Relaxed structures from a DFT study of the Σ39 (752)[-111] symmetric tilt grain boundary in CsCl-type RhAl

They can include metastable forms and reference structures, such as a clean host or a free molecule. Learned potentials proposed many of the starting structures, and made any amorphous part.

One form of the boundary (70 Al and 70 Rh atoms), relaxed in r2SCAN:
140
Lattice="5.159 0 0 0 15.1876 0 0 0 24.3562" pbc="T T T"
Rh 0.835 4.911 0.349
Al 3.412 4.917 0.338
Al 1.689 13.697 0.519
Rh 4.278 13.69 0.52
Rh 2.535 7.26 1.035
Al 5.134 7.234 1.11
Rh 0.844 0.862 1.265
Al 3.427 0.873 1.311
Al 1.672 9.542 1.623
Rh 4.277 9.553 1.581
Rh 2.558 3.181 1.996
Al 5.133 3.203 2.088
Rh 0.823 11.963 2.216
Al 3.428 11.961 2.263
Al 1.671 5.467 2.732
Rh 4.254 5.51 2.698
Rh 2.516 14.236 2.795
Al 5.062 14.225 2.83
Rh 0.842 7.801 3.483
Rh 4.284 1.442 3.648
Al 1.687 1.565 3.744
Al 3.433 7.863 3.747
Al 5.149 10.227 3.799
Rh 2.521 10.257 3.788
Rh 4.191 12.405 4.706
Rh 2.548 5.775 5.042
Al 5.145 5.755 5.044
Al 1.616 12.286 5.038
Rh 0.817 14.699 4.984
Al 3.372 14.699 4.978
Al 3.384 3.306 5.342
Rh 0.792 3.241 5.659
Al 1.63 9.533 5.905
Rh 4.229 9.556 5.88
Al 1.747 1.088 6.529
Rh 4.299 1.046 6.562
Al 3.393 7.415 6.74
Rh 0.823 7.389 6.852
Al 5.089 13.67 7.044
Rh 2.535 13.727 7.085
Al 1.665 5.031 7.303
Rh 4.234 5.038 7.367
Al 3.404 11.323 7.466
Rh 0.833 11.334 7.694
Al 0.016 2.779 8.054
Rh 2.577 2.761 8.099
Al 1.755 9.088 8.533
Rh 4.345 9.075 8.575
Rh 0.848 0.325 8.787
Al 3.418 0.322 8.759
Rh 2.577 6.763 9.131
Al 5.152 6.765 9.104
Al 1.674 13.123 9.383
Rh 4.255 13.151 9.401
Rh 0.861 4.459 9.758
Al 3.451 4.466 9.754
Al 0.013 10.85 10.108
Rh 2.597 10.85 10.131
Al 1.732 2.1 10.385
Rh 4.306 2.108 10.403
Rh 0.883 8.513 10.895
Al 3.453 8.52 10.859
Rh 2.572 14.912 11.094
Al 5.141 14.896 11.086
Al 1.747 6.21 11.467
Rh 4.317 6.191 11.458
Rh 0.844 12.588 11.77
Al 3.425 12.582 11.822
Al 0.018 3.86 12.11
Rh 2.591 3.856 12.094
Al 1.747 10.271 12.516
Rh 4.324 10.277 12.528
Rh 0.881 1.497 12.698
Al 3.47 1.491 12.697
Rh 2.624 7.928 13.213
Al 0.025 7.953 13.288
Rh 4.315 14.326 13.443
Al 1.732 14.315 13.489
Rh 0.882 5.635 13.759
Al 3.487 5.645 13.801
Rh 2.601 12.007 14.174
Al 0.026 11.984 14.266
Al 1.731 3.226 14.441
Rh 4.336 3.225 14.394
Rh 0.905 9.677 14.876
Al 3.488 9.721 14.91
Al 0.097 0.963 15.008
Rh 2.643 0.951 14.973
Rh 4.317 7.387 15.661
Rh 0.875 13.746 15.826
Al 1.726 7.324 15.926
Al 3.472 13.623 15.922
Rh 2.638 4.931 15.966
Al 0.01 4.96 15.977
Rh 0.968 2.783 16.884
Al 1.787 0.489 17.156
Rh 4.342 0.488 17.162
Al 3.543 2.902 17.216
Al 0.014 9.433 17.222
Rh 2.611 9.413 17.22
Al 1.775 11.882 17.52
Rh 4.367 11.946 17.837
Rh 0.93 5.632 18.058
Al 3.529 5.654 18.083
Rh 0.86 14.142 18.741
Al 3.412 14.1 18.707
Al 1.766 7.773 18.918
Rh 4.336 7.798 19.03
Al 0.07 1.518 19.222
Rh 2.624 1.461 19.264
Rh 0.925 10.149 19.545
Al 3.494 10.156 19.481
Al 1.755 3.865 19.644
Rh 4.326 3.854 19.872
Al 5.143 12.409 20.232
Rh 2.582 12.427 20.277
Al 3.404 6.1 20.711
Rh 0.814 6.113 20.753
Al 1.741 14.866 20.937
Rh 4.311 14.863 20.965
Al 0.007 8.423 21.282
Rh 2.582 8.425 21.309
Rh 0.904 2.037 21.579
Al 3.485 2.064 21.562
Al 1.708 10.722 21.933
Rh 4.298 10.728 21.936
Rh 2.562 4.338 22.309
Al 5.146 4.338 22.287
Rh 0.853 13.08 22.582
Al 3.427 13.088 22.563
Al 1.706 6.668 23.038
Rh 4.276 6.674 23.073
Al 0.018 0.291 23.264
Rh 2.587 0.276 23.272
Rh 0.842 8.997 23.636
Al 3.412 8.978 23.645
Rh 4.315 2.599 23.948
Al 1.734 2.606 24
Rh 2.568 11.332 24.272
Al 5.141 11.328 24.288

One form of the boundary (70 Al and 70 Rh atoms), relaxed in r2SCAN:
140
Lattice="5.159 0 0 0 15.1876 0 0 0 24.4387" pbc="T T T"
Al 1.686 7.286 0.14
Rh 4.264 7.292 0.177
Al 5.098 0.882 0.418
Rh 2.521 0.879 0.474
Rh 0.835 9.641 0.871
Al 3.41 9.643 0.874
Al 1.665 3.185 1.092
Rh 4.254 3.188 1.079
Al 5.105 11.981 1.543
Rh 2.516 11.98 1.551
Al 3.373 5.512 1.747
Rh 0.804 5.511 1.764
Al 1.659 14.309 2.23
Rh 4.238 14.306 2.228
Rh 2.526 7.884 2.498
Al 5.107 7.889 2.501
Rh 0.781 1.447 2.802
Al 3.362 1.438 2.805
Rh 4.251 10.243 3.201
Al 1.687 10.244 3.261
Rh 2.532 3.765 3.45
Al 5.096 3.768 3.485
Rh 0.797 12.535 3.927
Al 3.37 12.543 3.926
Al 1.631 6.107 4.073
Rh 4.222 6.106 4.069
Rh 2.494 14.898 4.548
Al 5.093 14.876 4.642
Rh 0.776 8.516 4.816
Al 3.382 8.515 4.875
Rh 4.21 1.996 5.121
Al 1.602 1.992 5.153
Rh 2.518 10.788 5.649
Rh 0.772 4.402 5.774
Al 5.094 10.804 5.78
Al 3.365 4.401 5.952
Rh 4.226 13.137 6.224
Rh 2.498 6.714 6.294
Al 5.058 6.685 6.327
Al 1.648 13.115 6.273
Rh 0.76 0.235 7.029
Al 3.348 0.221 7.205
Rh 2.444 2.589 7.343
Al 5.042 2.643 7.327
Rh 4.251 8.937 7.274
Al 1.656 9.013 7.317
Al 3.442 6.717 8.522
Rh 0.836 6.836 8.544
Al 0.004 13.256 8.555
Rh 2.572 13.314 8.593
Al 1.683 4.422 8.876
Al 3.404 10.823 8.912
Rh 4.28 4.264 9.053
Rh 0.821 10.71 9.195
Al 0.124 1.998 9.806
Rh 2.685 2.003 9.871
Al 1.769 8.527 10.054
Rh 4.321 8.496 10.09
Rh 0.909 14.907 10.341
Al 3.502 14.923 10.287
Al 5.138 6.094 10.734
Rh 2.576 6.121 10.766
Al 1.727 12.527 10.853
Rh 4.31 12.578 10.907
Rh 0.903 3.813 11.429
Al 3.484 3.784 11.383
Al 0.054 10.277 11.586
Rh 2.63 10.276 11.626
Rh 4.371 1.439 12.128
Al 1.772 1.452 12.094
Rh 0.895 7.896 12.397
Al 3.473 7.902 12.36
Al 0.061 14.306 12.637
Rh 2.638 14.309 12.694
Al 1.749 5.545 13.093
Rh 4.324 5.546 13.091
Rh 0.905 12 13.299
Al 3.494 12.003 13.311
Al 0.054 3.207 13.763
Rh 2.643 3.208 13.771
Al 1.786 9.675 13.967
Rh 4.355 9.676 13.984
Rh 0.921 0.882 14.447
Al 3.5 0.879 14.45
Al 0.052 7.299 14.721
Rh 2.633 7.304 14.717
Al 1.797 13.75 15.024
Rh 4.378 13.74 15.021
Rh 0.908 4.945 15.42
Al 3.472 4.944 15.48
Al 0.063 11.42 15.704
Rh 2.627 11.423 15.669
Al 1.789 2.644 16.146
Rh 4.362 2.653 16.146
Rh 0.937 9.082 16.288
Al 3.528 9.08 16.292
Rh 2.665 0.29 16.767
Al 0.066 0.311 16.861
Rh 4.383 6.672 17.036
Al 1.777 6.673 17.094
Rh 0.949 13.191 17.341
Al 3.557 13.195 17.372
Rh 2.641 4.4 17.869
Al 0.065 4.383 17.999
Rh 4.387 10.786 17.993
Al 1.794 10.787 18.171
Rh 0.933 2.051 18.444
Al 3.511 2.073 18.492
Al 0.101 8.503 18.547
Rh 2.661 8.473 18.514
Rh 4.399 14.952 19.249
Al 1.811 14.967 19.424
Al 3.503 6.175 19.536
Rh 0.908 6.251 19.493
Al 0.117 12.545 19.546
Rh 2.715 12.599 19.563
Al 1.717 8.47 20.742
Rh 2.587 1.873 20.812
Al 5.155 1.931 20.774
Rh 4.323 8.352 20.764
Al 1.755 4.364 21.132
Al 3.476 10.766 21.096
Rh 0.879 10.924 21.273
Rh 4.337 4.478 21.414
Al 5.035 13.189 22.025
Rh 2.474 13.185 22.09
Rh 0.838 6.692 22.309
Al 3.39 6.661 22.273
Al 1.657 0.264 22.506
Rh 4.25 0.281 22.56
Al 0.021 9.094 22.954
Rh 2.583 9.066 22.985
Rh 0.849 2.61 23.126
Al 3.432 2.661 23.073
Al 1.675 11.404 23.602
Rh 4.256 11.374 23.649
Rh 2.529 4.912 23.846
Al 5.105 4.911 23.806
Rh 0.788 13.749 24.347
Al 3.387 13.736 24.314

One form of the boundary (70 Al and 70 Rh atoms), relaxed in r2SCAN:
140
Lattice="5.159 0 0 0 15.1876 0 0 0 24.4179" pbc="T T T"
Rh 0.035 13.667 0.113
Al 2.607 13.662 0.115
Al 0.876 7.288 0.477
Rh 3.451 7.287 0.474
Rh 1.734 0.838 0.827
Al 4.317 0.835 0.806
Al 2.565 9.594 1.085
Rh 5.143 9.593 1.136
Al 0.894 3.21 1.551
Rh 3.474 3.195 1.564
Rh 1.723 11.922 1.761
Al 4.296 11.912 1.761
Rh 0.014 5.549 2.237
Al 2.61 5.544 2.261
Rh 3.475 14.27 2.433
Al 0.888 14.276 2.47
Rh 1.72 7.85 2.886
Al 4.296 7.851 2.881
Rh 0.014 1.436 3.179
Al 2.597 1.444 3.166
Al 0.81 10.147 3.449
Rh 3.406 10.159 3.442
Rh 1.722 3.772 3.881
Al 4.306 3.767 3.938
Rh 0.006 12.532 4.089
Al 2.57 12.528 4.115
Al 0.871 6.127 4.648
Rh 3.448 6.11 4.607
Rh 1.732 14.897 4.771
Al 4.325 14.908 4.826
Rh 5.101 8.41 5.295
Al 2.538 8.361 5.39
Rh 3.427 1.966 5.536
Al 0.829 1.93 5.59
Rh 1.669 10.714 5.688
Al 4.214 10.732 5.691
Rh 0.015 4.351 6.222
Al 2.606 4.387 6.258
Rh 3.438 13.234 6.356
Al 0.841 13.357 6.462
Rh 1.661 6.602 7.028
Al 4.253 6.548 7.424
Al 2.529 0.166 7.767
Rh 1.709 2.646 7.773
Al 4.282 2.608 7.774
Al 0.815 8.997 7.805
Rh 3.394 9.044 7.758
Al 2.548 11.438 7.762
Rh 5.124 11.461 7.766
Rh 5.087 0.185 8.183
Al 2.531 4.708 9.095
Rh 5.122 4.534 9.189
Al 0.868 13.224 9.179
Rh 3.424 13.192 9.2
Rh 1.683 10.72 9.859
Al 4.215 10.73 9.857
Al 0.773 2.065 9.955
Rh 3.374 2.074 9.991
Al 2.544 8.327 10.102
Rh 5.115 8.464 10.326
Al 4.29 14.992 10.632
Rh 1.696 14.967 10.693
Al 0.837 6.181 10.893
Rh 3.415 6.17 10.997
Al 2.544 12.568 11.431
Al 4.288 3.864 11.539
Rh 5.138 12.563 11.461
Rh 1.696 3.854 11.605
Al 0.791 10.184 12.104
Rh 3.383 10.22 12.142
Al 2.552 1.525 12.324
Rh 5.124 1.521 12.322
Rh 1.708 7.901 12.683
Al 4.283 7.899 12.686
Rh 3.425 14.35 13.036
Al 0.842 14.353 13.015
Rh 0.016 5.594 13.345
Al 2.594 5.594 13.294
Rh 1.685 11.992 13.773
Al 4.265 11.978 13.76
Al 0.863 3.276 13.97
Rh 3.436 3.266 13.97
Rh 5.145 9.639 14.446
Al 2.549 9.644 14.47
Rh 1.684 0.918 14.642
Al 4.271 0.912 14.679
Al 0.863 7.337 15.09
Rh 3.439 7.337 15.095
Al 2.562 13.744 15.375
Rh 5.145 13.751 15.388
Rh 1.753 5.029 15.651
Al 4.349 5.041 15.658
Al 0.853 11.421 16.147
Rh 3.437 11.416 16.09
Al 2.589 2.659 16.324
Rh 5.153 2.655 16.298
Rh 1.711 9.078 16.816
Al 4.288 9.06 16.857
Al 0.834 0.28 17.035
Rh 3.427 0.29 16.98
Rh 0.058 6.778 17.504
Al 2.621 6.827 17.599
Rh 1.732 13.222 17.745
Al 4.33 13.257 17.799
Al 0.945 4.455 17.9
Rh 3.49 4.474 17.897
Rh 5.144 10.836 18.431
Al 2.553 10.801 18.467
Rh 1.721 1.954 18.565
Al 4.318 1.831 18.671
Rh 3.498 8.585 19.236
Al 0.906 8.639 19.633
Rh 0.035 3.727 19.975
Al 2.611 3.75 19.971
Rh 1.765 6.143 19.967
Al 4.344 6.191 20.014
Rh 3.45 12.542 19.982
Al 0.877 12.579 19.983
Al 2.63 15.021 19.976
Rh 0.072 15.002 20.392
Al 2.628 10.48 21.304
Rh 1.735 1.996 21.409
Al 4.291 1.964 21.388
Rh 0.037 10.653 21.398
Al 0.944 4.457 22.066
Rh 3.476 4.468 22.068
Rh 1.785 13.114 22.199
Al 4.386 13.123 22.164
Al 2.615 6.86 22.311
Rh 0.044 6.724 22.535
Al 0.869 0.195 22.841
Rh 3.463 0.22 22.902
Al 4.322 9.006 23.102
Rh 1.744 9.018 23.206
Al 2.615 2.62 23.64
Rh 0.021 2.624 23.67
Al 0.871 11.324 23.748
Rh 3.463 11.333 23.814
Al 4.368 5.003 24.313
Rh 1.776 4.968 24.351

The cleaved cell (70 Al and 70 Rh atoms), relaxed in r2SCAN:
140
Lattice="5.159 0 0 0 15.1876 0 0 0 37.3562" pbc="T T F"
Al 0.043 9.559 6.648
Rh 2.635 9.563 6.716
Al 3.45 7.269 7.179
Rh 0.864 7.286 7.331
Al 0.06 13.71 7.606
Rh 2.625 13.671 7.659
Al 1.76 4.957 7.781
Rh 4.335 5.015 7.961
Al 3.446 11.407 8.135
Rh 0.845 11.371 8.217
Al 0.054 2.663 8.404
Rh 2.621 2.7 8.571
Al 1.746 9.056 8.932
Al 3.469 0.35 9.027
Rh 4.323 9.068 8.998
Rh 0.878 0.343 9.166
Al 0.029 6.735 9.573
Rh 2.608 6.758 9.617
Rh 4.348 13.145 9.92
Al 1.768 13.156 9.871
Rh 0.913 4.421 10.248
Al 3.489 4.401 10.19
Al 0.049 10.835 10.567
Rh 2.629 10.824 10.619
Al 1.801 2.067 10.804
Rh 4.377 2.063 10.846
Rh 0.894 8.502 11.315
Al 3.474 8.493 11.317
Al 0.073 14.911 11.495
Rh 2.655 14.896 11.539
Al 1.778 6.172 11.909
Rh 4.352 6.169 11.918
Rh 0.903 12.576 12.243
Al 3.481 12.567 12.287
Al 0.068 3.823 12.547
Rh 2.653 3.825 12.546
Al 1.78 10.247 12.977
Rh 4.368 10.254 12.987
Rh 0.953 1.473 13.148
Al 3.539 1.468 13.133
Al 0.058 7.923 13.723
Rh 2.65 7.905 13.657
Al 1.8 14.302 13.926
Rh 4.385 14.306 13.899
Rh 0.927 5.609 14.209
Al 3.529 5.615 14.242
Rh 2.652 11.983 14.638
Al 0.079 11.964 14.713
Rh 4.392 3.197 14.848
Al 1.785 3.201 14.88
Rh 0.945 9.648 15.325
Rh 2.704 0.93 15.424
Al 3.529 9.687 15.353
Al 0.158 0.938 15.452
Rh 4.359 7.361 16.102
Rh 0.933 13.723 16.279
Al 0.058 4.933 16.419
Rh 2.686 4.903 16.409
Al 1.769 7.302 16.369
Al 3.528 13.607 16.363
Rh 1.017 2.758 17.34
Al 1.839 0.462 17.602
Rh 4.396 0.46 17.611
Al 3.592 2.871 17.646
Al 0.06 9.417 17.671
Rh 2.656 9.4 17.668
Al 1.824 11.86 17.968
Rh 4.415 11.927 18.295
Rh 0.982 5.638 18.486
Al 3.584 5.644 18.515
Rh 0.909 14.112 19.191
Al 3.457 14.072 19.158
Al 1.816 7.768 19.37
Rh 4.383 7.787 19.48
Rh 2.666 1.433 19.711
Al 0.113 1.485 19.667
Al 3.541 10.141 19.936
Rh 0.972 10.138 20.001
Al 1.797 3.845 20.057
Rh 4.369 3.826 20.296
Al 0.034 12.391 20.701
Rh 2.634 12.407 20.746
Al 3.448 6.083 21.136
Rh 0.862 6.093 21.177
Al 1.781 14.829 21.388
Rh 4.351 14.83 21.417
Al 0.062 8.41 21.734
Rh 2.632 8.415 21.763
Rh 0.936 2.001 22.021
Al 3.521 2.031 21.999
Al 1.76 10.707 22.397
Rh 4.352 10.708 22.402
Al 0.028 4.312 22.699
Rh 2.608 4.31 22.721
Al 3.479 13.063 23.046
Rh 0.901 13.056 23.062
Al 1.757 6.656 23.447
Rh 4.33 6.661 23.481
Al 0.047 0.239 23.711
Rh 2.619 0.234 23.721
Rh 0.904 8.985 24.108
Al 3.478 8.973 24.121
Al 1.753 2.568 24.399
Rh 4.339 2.567 24.383
Rh 2.619 11.314 24.745
Al 0.03 11.308 24.761
Rh 0.883 4.892 25.093
Al 3.457 4.895 25.084
Al 1.742 13.656 25.402
Rh 4.321 13.655 25.385
Al 0.039 7.244 25.846
Rh 2.612 7.23 25.799
Rh 0.872 0.811 26.053
Al 3.453 0.804 26.065
Rh 4.335 9.563 26.44
Al 1.753 9.568 26.492
Rh 2.601 3.14 26.743
Al 0.024 3.153 26.801
Rh 0.875 11.917 27.055
Al 3.453 11.892 27.123
Rh 4.326 5.464 27.42
Al 1.741 5.477 27.475
Rh 2.58 14.244 27.706
Al 5.156 14.224 27.758
Rh 0.843 7.853 28.16
Al 3.437 7.861 28.309
Al 1.723 1.362 28.431
Rh 4.299 1.375 28.36
Rh 2.579 10.199 28.728
Al 0.011 10.161 28.906
Rh 0.819 3.685 29.141
Al 3.419 3.723 29.234
Rh 4.301 12.504 29.354
Al 1.726 12.441 29.544
Al 0.035 6.031 29.741
Rh 2.6 5.994 29.677
Rh 0.838 14.768 30.003
Al 3.421 14.752 30.16
Rh 2.61 1.861 30.641
Al 0.024 1.858 30.709
